Relaxed crystal structures

Zr3O (P6322), relaxed in r2SCAN+rVV10:
{"group": "P6_322", "cell": {"a": 5.635, "c": 5.184}, "sites": [["Zr", "6g", 0.3396, 0, 0], ["O", "2c", "1/3", "2/3", 0.25]]}

ZrSb (Cmcm), relaxed in r2SCAN+rVV10:
{"group": "Cmcm", "cell": {"a": 3.831, "b": 10.455, "c": 14.084}, "sites": [["Zr", "8f", 0, 0.4285, 0.1078], ["Zr", "4c", 0, 0.1225, 0.25], ["Sb", "8f", 0, 0.1419, 0.0487], ["Sb", "4c", 0, 0.833, 0.25]]}

LiZr5Te4 (I-4), relaxed in r2SCAN+rVV10:
{"group": "I-4", "cell": {"a": 10.934, "c": 3.874}, "sites": [["Zr", "2a", 0, 0, 0], ["Zr", "8g", 0.3078, 0.3682, 0.0004], ["Te", "8g", 0.0543, 0.2748, -0.005], ["Li", "2c", 0, 0.5, 0.25]]}

LiZr3SbTe3 (P21/m), relaxed in r2SCAN+rVV10:
{"group": "P2_1/m", "cell": {"a": 10.916, "b": 4.048, "c": 11.425, "beta": 121.66}, "sites": [["Zr", "2e", 0.1444, 0.25, 0.5021], ["Zr", "2e", 0.3735, 0.25, 0.881], ["Zr", "2e", 0.5051, 0.25, 0.6404], ["Te", "2e", 0.2929, 0.25, 0.3453], ["Te", "2e", 0.0498, 0.25, 0.695], ["Te", "2e", 0.6706, 0.25, 0.9523], ["Sb", "2e", 0.6571, 0.25, 0.3181], ["Li", "2e", 0.9681, 0.25, 0.1585]]}

Zr5FeSn2 (I4/mcm), relaxed in r2SCAN+rVV10:
{"group": "I4/mcm", "cell": {"a": 11.224, "c": 5.383}, "sites": [["Zr", "4b", 0, 0.5, 0.25], ["Zr", "16k", 0.0735, 0.2058, 0], ["Fe", "4a", 0, 0, 0.25], ["Sn", "8h", 0.1642, 0.6642, 0]]}

Zr5RuSn2 (I4/mcm), relaxed in r2SCAN+rVV10:
{"group": "I4/mcm", "cell": {"a": 11.163, "c": 5.573}, "sites": [["Zr", "4b", 0, 0.5, 0.25], ["Zr", "16k", 0.0729, 0.2043, 0], ["Ru", "4a", 0, 0, 0.25], ["Sn", "8h", 0.1636, 0.6636, 0]]}

Zr5OsSn2 (I4/mcm), relaxed in r2SCAN+rVV10:
{"group": "I4/mcm", "cell": {"a": 11.171, "c": 5.594}, "sites": [["Zr", "4b", 0, 0.5, 0.25], ["Zr", "16k", 0.0732, 0.2044, 0], ["Os", "4a", 0, 0, 0.25], ["Sn", "8h", 0.1633, 0.6633, 0]]}

Zr5MoSb2 (I4/mcm), relaxed in PBEsol:
{"group": "I4/mcm", "cell": {"a": 11.109, "c": 5.491}, "sites": [["Zr", "4b", 0, 0.5, 0.25], ["Zr", "16k", 0.0762, 0.2125, 0], ["Mo", "4a", 0, 0, 0.25], ["Sb", "8h", 0.1621, 0.6621, 0]]}

Zr5NiIn2 (I4/mcm), relaxed in r2SCAN+rVV10:
{"group": "I4/mcm", "cell": {"a": 11.331, "c": 5.252}, "sites": [["Zr", "4b", 0, 0.5, 0.25], ["Zr", "16k", 0.0724, 0.2026, 0], ["Ni", "4a", 0, 0, 0.25], ["In", "8h", 0.1657, 0.6657, 0]]}

ZrAs (P63/mmc), relaxed in r2SCAN+rVV10:
{"group": "P6_3/mmc", "cell": {"a": 3.819, "c": 12.866}, "sites": [["Zr", "4f", "1/3", "2/3", 0.1167], ["As", "2a", 0, 0, 0], ["As", "2d", "1/3", "2/3", 0.75]]}
